Relaxed structures from a DFT study of Mg on Si's site in free-standing monolayer MoSi2N4

They can include metastable forms and reference structures, such as a clean host or a free molecule. Learned potentials proposed many of the starting structures, and made any amorphous part.

A slab (MgMo36N144Si71, net moment 2 μB), relaxed in r2SCAN+rVV10:
252
Lattice="17.3378 0 0 -8.6689 15.015 0 0 0 23" pbc="T T F"
N 1.447 0.833 7.721
N 4.332 0.835 7.725
N 7.222 0.834 7.718
N 10.115 0.834 7.718
N 13.005 0.835 7.725
N 15.89 0.833 7.721
N 0 3.34 7.721
N 2.886 3.335 7.73
N 5.776 3.337 7.719
N 8.669 3.337 7.714
N 11.561 3.337 7.719
N 14.451 3.335 7.73
N -1.444 5.837 7.725
N 1.444 5.837 7.725
N 4.333 5.837 7.719
N 7.223 5.839 7.712
N 10.114 5.839 7.712
N 13.005 5.837 7.719
N -2.889 8.341 7.718
N 0 8.341 7.72
N 2.889 8.341 7.718
N 5.779 8.342 7.714
N 8.669 8.342 7.712
N 11.558 8.342 7.714
N -4.335 10.846 7.718
N -1.445 10.844 7.719
N 1.445 10.844 7.719
N 4.335 10.846 7.718
N 7.225 10.847 7.719
N 10.112 10.847 7.719
N -5.781 13.349 7.725
N -2.891 13.348 7.721
N 0 13.347 7.719
N 2.89 13.348 7.72
N 5.78 13.349 7.725
N 8.669 13.351 7.731
Si 0 1.669 8.209
Si 2.887 1.667 8.229
Si 5.777 1.668 8.216
Si 8.669 1.668 8.21
Si 11.56 1.668 8.216
Si 14.45 1.667 8.229
Si -1.442 4.17 8.229
Si 1.442 4.17 8.229
Si 4.331 4.169 8.219
Si 7.222 4.171 8.209
Si 10.115 4.171 8.209
Si 13.006 4.169 8.22
Si -2.889 6.672 8.216
Si 0 6.672 8.221
Si 2.888 6.672 8.216
Si 5.778 6.673 8.209
Si 8.669 6.674 8.205
Si 11.559 6.673 8.209
Si -4.335 9.176 8.21
Si -1.445 9.175 8.214
Si 1.444 9.175 8.214
Si 4.334 9.176 8.21
Si 7.224 9.177 8.209
Si 10.113 9.177 8.209
Si -5.78 11.681 8.216
Si -2.891 11.679 8.214
Si 0 11.679 8.214
Si 2.89 11.679 8.214
Si 5.78 11.681 8.216
Si 8.669 11.683 8.22
Si -7.224 14.184 8.229
Si -4.336 14.182 8.221
Si -1.446 14.181 8.214
Si 1.445 14.181 8.214
Si 4.336 14.182 8.221
Si 7.223 14.184 8.229
N 0 1.669 9.936
N 5.777 1.668 9.95
N 8.669 1.668 9.944
N 11.56 1.668 9.95
N 7.222 4.172 9.944
N 10.115 4.172 9.944
N -2.888 6.672 9.95
N 2.888 6.672 9.95
N 5.779 6.671 9.944
N 8.669 6.673 9.941
N 11.558 6.671 9.944
N -4.335 9.176 9.944
N -1.445 9.177 9.949
N 1.444 9.177 9.949
N 4.334 9.176 9.944
N 7.226 9.177 9.944
N 10.111 9.177 9.944
N -5.78 11.681 9.95
N -2.889 11.679 9.949
N 0 11.679 9.949
N 2.889 11.679 9.949
N 5.779 11.681 9.95
N -1.445 14.18 9.949
N 1.444 14.18 9.949
N 2.889 1.662 9.964
N 14.448 1.662 9.964
N -1.44 4.174 9.964
N 1.439 4.174 9.964
N 4.327 4.167 9.954
N 13.01 4.167 9.954
N 0 6.674 9.955
N 8.669 11.687 9.954
N -7.219 14.185 9.964
N -4.334 14.181 9.955
N 4.333 14.181 9.955
N 7.219 14.185 9.964
Mo 0 0.015 11.213
Mo 5.78 0 11.193
Mo 8.669 0.002 11.189
Mo 11.557 0 11.193
Mo -1.432 2.495 11.213
Mo 1.432 2.495 11.212
Mo 4.333 2.499 11.199
Mo 7.224 2.504 11.184
Mo 10.113 2.504 11.184
Mo 13.005 2.499 11.199
Mo -2.886 5.006 11.199
Mo 0 5.009 11.207
Mo 2.886 5.006 11.199
Mo 5.777 5.004 11.188
Mo 8.669 5.006 11.183
Mo 11.56 5.004 11.188
Mo -1.446 7.509 11.193
Mo 1.445 7.509 11.193
Mo 4.335 7.507 11.184
Mo 7.225 7.507 11.183
Mo 10.112 7.507 11.183
Mo 13.002 7.507 11.184
Mo -2.891 10.01 11.189
Mo 0 10.01 11.191
Mo 2.891 10.01 11.189
Mo 5.78 10.01 11.184
Mo 8.669 10.012 11.188
Mo 11.557 10.01 11.184
Mo -7.222 12.516 11.199
Mo -4.334 12.512 11.193
Mo -1.445 12.513 11.191
Mo 1.445 12.513 11.191
Mo 4.333 12.512 11.193
Mo 7.221 12.516 11.199
Mo -5.776 15.013 11.207
Mo 5.775 15.013 11.207
N 0 1.669 12.347
N 5.79 1.672 12.427
N 8.669 1.672 12.424
N 11.547 1.672 12.427
N 4.333 4.171 12.434
N 7.225 4.173 12.424
N 10.112 4.173 12.424
N 13.004 4.17 12.434
N -2.898 6.682 12.427
N 0 6.682 12.438
N 2.897 6.681 12.427
N 5.781 6.674 12.424
N 8.669 6.673 12.423
N 11.556 6.674 12.424
N -4.338 9.174 12.424
N -1.446 9.178 12.431
N 1.446 9.178 12.431
N 4.337 9.174 12.424
N 7.225 9.174 12.424
N 10.112 9.174 12.424
N -5.777 11.668 12.427
N -2.889 11.677 12.431
N 0 11.679 12.432
N 2.888 11.677 12.431
N 5.776 11.668 12.427
N 8.669 11.679 12.434
N -4.327 14.177 12.438
N -1.443 14.181 12.431
N 1.442 14.181 12.432
N 4.326 14.177 12.438
N 2.895 1.659 12.451
N 14.442 1.659 12.451
N -1.44 4.181 12.451
N 1.439 4.181 12.451
N -7.213 14.181 12.451
N 7.212 14.181 12.451
Si 2.882 1.641 14.211
Si 14.455 1.641 14.211
Si 5.791 1.668 14.166
Si 8.669 1.67 14.163
Si 11.546 1.668 14.166
Si -1.418 4.178 14.211
Si 1.417 4.178 14.211
Si 4.323 4.164 14.176
Si 7.222 4.172 14.163
Si 10.115 4.172 14.163
Si 13.014 4.164 14.176
Si -2.896 6.684 14.166
Si 0 6.675 14.185
Si 2.895 6.684 14.166
Si 5.779 6.672 14.163
Si 8.669 6.673 14.161
Si 11.558 6.672 14.163
Si -4.336 9.175 14.163
Si -1.446 9.177 14.171
Si 1.445 9.177 14.171
Si 4.335 9.175 14.163
Si 7.225 9.177 14.163
Si 10.112 9.177 14.163
Si -5.773 11.668 14.166
Si -2.889 11.678 14.171
Si 0 11.679 14.171
Si 2.888 11.678 14.171
Si 5.773 11.668 14.166
Si 8.669 11.692 14.176
Si -7.204 14.201 14.211
Si -4.333 14.18 14.185
Si -1.444 14.181 14.171
Si 1.443 14.181 14.171
Si 4.333 14.18 14.185
Si 7.203 14.201 14.211
N 4.381 0.833 14.656
N 7.236 0.835 14.657
N 10.101 0.835 14.657
N 12.956 0.833 14.657
N 2.89 3.337 14.67
N 5.784 3.34 14.655
N 8.669 3.34 14.653
N 11.553 3.34 14.655
N 14.447 3.337 14.671
N 4.34 5.842 14.655
N 7.226 5.841 14.653
N 10.111 5.841 14.653
N 12.997 5.842 14.655
N -1.468 5.881 14.656
N 1.467 5.881 14.656
N 5.781 8.34 14.652
N 8.669 8.339 14.653
N 11.556 8.34 14.652
N -2.896 8.352 14.657
N 0 8.353 14.664
N 2.896 8.352 14.657
N -4.329 10.834 14.657
N -1.444 10.845 14.662
N 1.443 10.845 14.662
N 4.328 10.834 14.657
N 7.224 10.838 14.655
N 10.113 10.838 14.655
N -5.755 13.307 14.656
N -2.88 13.341 14.664
N 0 13.345 14.662
N 2.879 13.341 14.664
N 5.754 13.307 14.656
N 8.669 13.346 14.67
N 1.628 0.728 14.827
N 15.708 0.728 14.827
N 0 3.549 14.826
Mg 0 1.668 15.288

A slab (MgMo36N144Si71), relaxed in r2SCAN+rVV10:
252
Lattice="17.3378 0 0 -8.6689 15.015 0 0 0 23" pbc="T T F"
N 7.223 5.839 7.949
N 10.114 5.839 7.949
N 8.669 8.343 7.949
N 1.445 0.834 7.975
N 4.33 0.836 7.972
N 7.222 0.835 7.958
N 10.116 0.835 7.959
N 13.007 0.835 7.972
N 15.892 0.834 7.975
N 0 3.338 7.975
N 2.885 3.334 7.977
N 5.775 3.336 7.96
N 8.669 3.337 7.952
N 11.562 3.336 7.961
N 14.452 3.334 7.977
N -1.444 5.835 7.972
N 1.443 5.835 7.972
N 4.332 5.837 7.96
N 13.006 5.837 7.961
N -2.889 8.34 7.958
N 0 8.339 7.962
N 2.888 8.34 7.958
N 5.779 8.342 7.952
N 11.559 8.342 7.952
N -4.336 10.846 7.958
N -1.445 10.844 7.959
N 1.445 10.844 7.959
N 4.335 10.846 7.958
N 7.225 10.848 7.961
N 10.112 10.848 7.96
N -2.893 13.349 7.962
N 0 13.347 7.959
N 2.892 13.349 7.963
N -5.783 13.35 7.972
N 5.782 13.35 7.972
N 8.669 13.352 7.977
Si 8.669 1.668 8.449
Si 7.223 4.171 8.447
Si 10.115 4.171 8.447
Si 5.778 6.673 8.447
Si 8.669 6.674 8.443
Si 11.559 6.673 8.447
Si -4.335 9.176 8.449
Si 4.334 9.176 8.449
Si 7.224 9.177 8.447
Si 10.113 9.177 8.447
Si 0 1.669 8.467
Si 2.886 1.668 8.478
Si 5.777 1.669 8.458
Si 11.561 1.669 8.459
Si 14.451 1.668 8.478
Si -1.443 4.169 8.478
Si 1.442 4.169 8.478
Si 4.331 4.169 8.462
Si 13.006 4.169 8.462
Si -2.889 6.672 8.458
Si 0 6.671 8.466
Si 2.888 6.672 8.458
Si -1.445 9.175 8.455
Si 1.444 9.175 8.455
Si -5.781 11.681 8.458
Si -2.891 11.679 8.455
Si 0 11.679 8.454
Si 2.89 11.679 8.455
Si 5.78 11.681 8.458
Si 8.669 11.682 8.462
Si -7.225 14.185 8.478
Si -4.337 14.182 8.466
Si -1.446 14.181 8.455
Si 1.446 14.181 8.455
Si 4.336 14.182 8.466
Si 7.225 14.184 8.478
N 0 1.669 10.198
N 2.886 1.665 10.214
N 5.778 1.667 10.193
N 8.669 1.667 10.183
N 11.559 1.666 10.193
N 14.451 1.665 10.214
N -1.441 4.17 10.214
N 1.44 4.17 10.214
N 4.329 4.168 10.196
N 7.223 4.171 10.181
N 10.114 4.171 10.181
N 13.008 4.168 10.197
N -2.888 6.674 10.193
N 0 6.675 10.2
N 2.887 6.674 10.193
N 5.779 6.673 10.181
N 8.669 6.673 10.178
N 11.558 6.673 10.181
N -4.333 9.177 10.183
N -1.444 9.177 10.189
N 1.443 9.178 10.189
N 4.333 9.177 10.183
N 7.225 9.177 10.181
N 10.113 9.177 10.181
N -5.778 11.681 10.193
N -2.888 11.679 10.189
N 0 11.679 10.189
N 2.887 11.679 10.189
N 5.778 11.681 10.193
N 8.669 11.684 10.196
N -7.223 14.185 10.214
N -4.334 14.181 10.2
N -1.444 14.179 10.189
N 1.444 14.179 10.189
N 4.333 14.18 10.2
N 7.222 14.185 10.214
Mo 8.669 -0.001 11.429
Mo 4.335 2.498 11.441
Mo 7.227 2.504 11.423
Mo 10.111 2.504 11.423
Mo 13.002 2.498 11.441
Mo -2.887 5.009 11.441
Mo 2.886 5.008 11.441
Mo 5.777 5.004 11.425
Mo 8.669 5.006 11.42
Mo 11.56 5.004 11.425
Mo -4.337 7.51 11.423
Mo -1.445 7.512 11.434
Mo 1.445 7.512 11.435
Mo 4.337 7.51 11.423
Mo 7.224 7.507 11.42
Mo 10.113 7.507 11.42
Mo -5.779 10.007 11.423
Mo -2.889 10.011 11.428
Mo 0 10.012 11.432
Mo 2.888 10.011 11.429
Mo 5.779 10.007 11.423
Mo 8.669 10.012 11.425
Mo -7.22 12.514 11.441
Mo -4.331 12.51 11.434
Mo -1.444 12.512 11.432
Mo 1.443 12.512 11.432
Mo 4.331 12.51 11.435
Mo 7.219 12.514 11.441
Mo -2.886 15.013 11.435
Mo 2.886 15.013 11.435
Mo 0 0.014 11.463
Mo -1.433 2.496 11.463
Mo 1.433 2.496 11.463
Mo 0 5.012 11.453
Mo -5.774 15.012 11.453
Mo 5.773 15.012 11.453
N 0 1.669 12.629
N 2.901 1.663 12.692
N 5.794 1.672 12.665
N 8.669 1.672 12.663
N 11.543 1.672 12.665
N 14.436 1.663 12.692
N -1.446 4.184 12.692
N 1.445 4.184 12.692
N 4.338 4.173 12.671
N 7.227 4.173 12.662
N 10.111 4.173 12.662
N 12.999 4.173 12.671
N -2.9 6.685 12.665
N 0 6.686 12.68
N 2.9 6.685 12.665
N 5.782 6.675 12.662
N 8.669 6.674 12.66
N 11.555 6.675 12.662
N -4.338 9.174 12.663
N -1.446 9.18 12.673
N 1.446 9.18 12.673
N 4.337 9.174 12.663
N 7.225 9.172 12.662
N 10.113 9.172 12.662
N -5.775 11.664 12.665
N -2.887 11.675 12.673
N 0 11.679 12.673
N 2.886 11.675 12.673
N 5.774 11.664 12.665
N 8.669 11.674 12.671
N -7.214 14.174 12.692
N -4.324 14.175 12.68
N -1.441 14.18 12.673
N 1.44 14.18 12.673
N 4.324 14.175 12.68
N 7.213 14.174 12.692
Si 5.799 1.67 14.406
Si 8.669 1.671 14.401
Si 11.538 1.67 14.406
Si 4.326 4.166 14.414
Si 7.224 4.174 14.4
Si 10.113 4.174 14.4
Si 13.011 4.166 14.414
Si -2.902 6.69 14.406
Si 0 6.679 14.429
Si 2.901 6.69 14.406
Si 5.781 6.672 14.4
Si 8.669 6.673 14.398
Si 11.556 6.672 14.4
Si -4.337 9.175 14.401
Si -1.446 9.179 14.412
Si 1.445 9.179 14.412
Si 4.336 9.175 14.401
Si 7.226 9.174 14.4
Si 10.111 9.175 14.4
Si -5.771 11.66 14.405
Si -2.888 11.677 14.412
Si 0 11.679 14.413
Si 2.887 11.677 14.412
Si 5.77 11.66 14.406
Si 8.669 11.688 14.414
Si -4.33 14.178 14.429
Si -1.442 14.18 14.412
Si 1.442 14.18 14.413
Si 4.329 14.178 14.429
Si 2.903 1.638 14.461
Si 14.434 1.638 14.462
Si -1.425 4.198 14.462
Si 1.425 4.198 14.461
Si -7.191 14.185 14.461
Si 7.19 14.184 14.462
Mg 0 1.668 14.787
N 4.398 0.831 14.899
N 7.24 0.834 14.896
N 10.097 0.834 14.896
N 12.939 0.831 14.899
N 2.896 3.341 14.905
N 5.788 3.341 14.891
N 8.669 3.34 14.89
N 11.55 3.341 14.892
N 14.441 3.34 14.906
N 4.342 5.844 14.891
N 7.227 5.841 14.891
N 10.11 5.841 14.891
N 12.995 5.844 14.891
N -1.474 5.896 14.899
N 1.473 5.896 14.899
N 5.782 8.34 14.889
N 8.669 8.338 14.89
N 11.555 8.34 14.889
N -2.898 8.356 14.896
N 0 8.357 14.904
N 2.897 8.356 14.896
N -4.327 10.831 14.896
N -1.443 10.845 14.902
N 1.443 10.845 14.903
N 4.326 10.831 14.896
N 7.223 10.835 14.891
N 10.114 10.835 14.891
N -5.745 13.294 14.899
N -2.877 13.339 14.904
N 0 13.345 14.903
N 2.876 13.339 14.905
N 5.744 13.294 14.899
N 8.669 13.339 14.906
N 1.658 0.711 15.05
N 15.679 0.711 15.051
N 0 3.583 15.051

A slab (MgMo36N144Si71, charge +1, net moment 1 μB), relaxed in r2SCAN+rVV10:
252
Lattice="17.3378 0 0 -8.6689 15.015 0 0 0 23" pbc="T T F"
N 1.448 0.833 7.665
N 4.332 0.835 7.672
N 7.222 0.835 7.664
N 10.115 0.835 7.664
N 13.005 0.835 7.672
N 15.89 0.833 7.665
N 0 3.341 7.665
N 2.886 3.335 7.678
N 5.776 3.337 7.667
N 8.669 3.337 7.661
N 11.561 3.337 7.667
N 14.452 3.335 7.678
N -1.444 5.837 7.673
N 1.444 5.838 7.672
N 4.333 5.837 7.667
N 7.223 5.839 7.659
N 10.114 5.839 7.659
N 13.005 5.837 7.667
N -2.889 8.341 7.664
N 0 8.341 7.666
N 2.889 8.341 7.664
N 5.779 8.342 7.661
N 8.669 8.342 7.659
N 11.558 8.342 7.661
N -4.336 10.846 7.664
N -1.445 10.844 7.664
N 1.445 10.844 7.664
N 4.335 10.846 7.664
N 7.225 10.847 7.667
N 10.112 10.847 7.667
N -5.781 13.349 7.673
N -2.891 13.348 7.666
N 0 13.347 7.664
N 2.89 13.348 7.666
N 5.78 13.349 7.672
N 8.669 13.351 7.678
Si 0 1.669 8.141
Si 8.669 1.669 8.149
Si 7.223 4.171 8.148
Si 10.115 4.171 8.148
Si 5.779 6.673 8.148
Si 8.669 6.674 8.145
Si 11.559 6.673 8.148
Si -4.335 9.176 8.149
Si 4.334 9.176 8.149
Si 7.224 9.177 8.148
Si 10.113 9.177 8.148
Si 2.887 1.667 8.167
Si 5.778 1.669 8.155
Si 11.56 1.668 8.155
Si 14.45 1.667 8.167
Si -1.442 4.17 8.167
Si 1.442 4.17 8.167
Si 4.331 4.169 8.159
Si 13.006 4.169 8.159
Si -2.889 6.672 8.155
Si 0 6.673 8.159
Si 2.889 6.672 8.155
Si -1.445 9.176 8.152
Si 1.444 9.176 8.152
Si -5.78 11.68 8.155
Si -2.89 11.679 8.152
Si 0 11.679 8.152
Si 2.89 11.679 8.152
Si 5.78 11.68 8.155
Si 8.669 11.682 8.159
Si -7.224 14.184 8.167
Si -4.335 14.181 8.159
Si -1.445 14.181 8.152
Si 1.445 14.181 8.152
Si 4.335 14.181 8.159
Si 7.223 14.184 8.167
N 0 1.669 9.871
N 2.89 1.662 9.908
N 5.778 1.667 9.893
N 8.669 1.668 9.887
N 11.56 1.667 9.893
N 14.447 1.662 9.908
N -1.44 4.175 9.908
N 1.439 4.175 9.908
N 4.326 4.166 9.898
N 7.222 4.172 9.887
N 10.116 4.172 9.887
N 13.011 4.166 9.898
N -2.888 6.673 9.894
N 0 6.676 9.897
N 2.888 6.673 9.894
N 5.779 6.671 9.887
N 8.669 6.674 9.885
N 11.558 6.671 9.887
N -4.335 9.176 9.887
N -1.445 9.177 9.891
N 1.444 9.177 9.891
N 4.334 9.176 9.887
N 7.226 9.177 9.887
N 10.111 9.177 9.887
N -5.779 11.68 9.894
N -2.889 11.678 9.891
N 0 11.679 9.891
N 2.888 11.678 9.891
N 5.779 11.68 9.893
N 8.669 11.688 9.898
N -7.218 14.184 9.908
N -4.332 14.18 9.897
N -1.444 14.18 9.891
N 1.444 14.18 9.891
N 4.332 14.18 9.897
N 7.218 14.184 9.908
Mo 5.782 -0.001 11.133
Mo 8.669 0.001 11.129
Mo 11.555 -0.001 11.133
Mo 4.334 2.497 11.14
Mo 7.225 2.504 11.125
Mo 10.113 2.504 11.125
Mo 13.003 2.497 11.14
Mo -2.885 5.008 11.14
Mo 0 5.014 11.147
Mo 2.884 5.008 11.14
Mo 5.776 5.004 11.129
Mo 8.669 5.006 11.125
Mo 11.561 5.004 11.129
Mo -1.446 7.511 11.133
Mo 1.445 7.511 11.133
Mo 4.336 7.508 11.126
Mo 7.225 7.507 11.125
Mo 10.113 7.507 11.125
Mo 13.001 7.508 11.126
Mo -2.891 10.01 11.13
Mo 0 10.011 11.132
Mo 2.89 10.01 11.13
Mo 5.78 10.009 11.125
Mo 8.669 10.013 11.129
Mo 11.557 10.009 11.126
Mo -7.219 12.516 11.14
Mo -4.332 12.511 11.133
Mo -1.445 12.512 11.132
Mo 1.444 12.512 11.131
Mo 4.332 12.511 11.133
Mo 7.219 12.516 11.14
Mo -5.772 15.011 11.147
Mo 5.771 15.011 11.147
Mo 0 0.015 11.153
Mo -1.432 2.495 11.153
Mo 1.432 2.495 11.152
N 0 1.669 12.261
N 2.896 1.657 12.386
N 5.79 1.671 12.365
N 8.669 1.672 12.364
N 11.547 1.67 12.365
N 14.441 1.657 12.386
N -1.438 4.183 12.386
N 1.438 4.183 12.386
N 4.332 4.17 12.373
N 7.225 4.173 12.364
N 10.113 4.173 12.364
N 13.006 4.169 12.373
N -2.897 6.682 12.365
N 0 6.684 12.376
N 2.897 6.682 12.365
N 5.781 6.673 12.364
N 8.669 6.674 12.363
N 11.556 6.673 12.364
N -4.338 9.174 12.364
N -1.446 9.179 12.371
N 1.446 9.179 12.371
N 4.337 9.174 12.364
N 7.225 9.174 12.364
N 10.112 9.174 12.364
N -5.776 11.668 12.365
N -2.888 11.676 12.371
N 0 11.679 12.371
N 2.887 11.676 12.371
N 5.775 11.668 12.365
N 8.669 11.682 12.373
N -7.211 14.181 12.386
N -4.325 14.176 12.376
N -1.442 14.181 12.371
N 1.442 14.181 12.371
N 4.325 14.176 12.376
N 7.21 14.181 12.386
Si 5.789 1.669 14.108
Si 8.669 1.67 14.106
Si 11.548 1.669 14.108
Si 4.322 4.164 14.119
Si 7.222 4.172 14.106
Si 10.115 4.172 14.106
Si 13.015 4.164 14.119
Si -2.895 6.682 14.108
Si 0 6.674 14.126
Si 2.895 6.682 14.108
Si 5.779 6.672 14.106
Si 8.669 6.673 14.105
Si 11.558 6.672 14.106
Si -4.336 9.175 14.106
Si -1.445 9.177 14.114
Si 1.445 9.177 14.114
Si 4.335 9.175 14.106
Si 7.226 9.177 14.106
Si 10.112 9.177 14.106
Si -5.775 11.67 14.108
Si -2.889 11.678 14.114
Si 0 11.679 14.114
Si 2.889 11.678 14.114
Si 5.774 11.67 14.108
Si 8.669 11.692 14.119
Si -4.334 14.181 14.126
Si -1.444 14.181 14.114
Si 1.444 14.181 14.114
Si 4.334 14.181 14.126
Si 2.876 1.642 14.153
Si 14.462 1.642 14.154
Si -1.415 4.172 14.153
Si 1.415 4.172 14.153
Si -7.208 14.206 14.153
Si 7.208 14.206 14.153
N 4.375 0.834 14.589
N 7.234 0.835 14.593
N 10.103 0.835 14.593
N 12.962 0.834 14.589
N 2.889 3.336 14.605
N 5.783 3.34 14.591
N 8.669 3.339 14.589
N 11.554 3.34 14.591
N 14.448 3.336 14.605
N 4.339 5.841 14.591
N 7.226 5.84 14.59
N 10.112 5.84 14.59
N 12.998 5.841 14.591
N -1.466 5.875 14.589
N 1.465 5.875 14.589
N 5.781 8.341 14.589
N 8.669 8.34 14.59
N 11.556 8.341 14.589
N -2.896 8.35 14.593
N 0 8.351 14.599
N 2.895 8.35 14.593
N -4.33 10.835 14.593
N -1.444 10.845 14.597
N 1.443 10.845 14.597
N 4.33 10.835 14.593
N 7.224 10.839 14.591
N 10.113 10.839 14.591
N -5.759 13.311 14.589
N -2.882 13.342 14.599
N 0 13.346 14.597
N 2.881 13.342 14.599
N 5.758 13.311 14.589
N 8.669 13.348 14.605
N 1.611 0.739 14.757
N 15.727 0.739 14.757
N 0 3.528 14.757
Mg 0 1.669 15.341
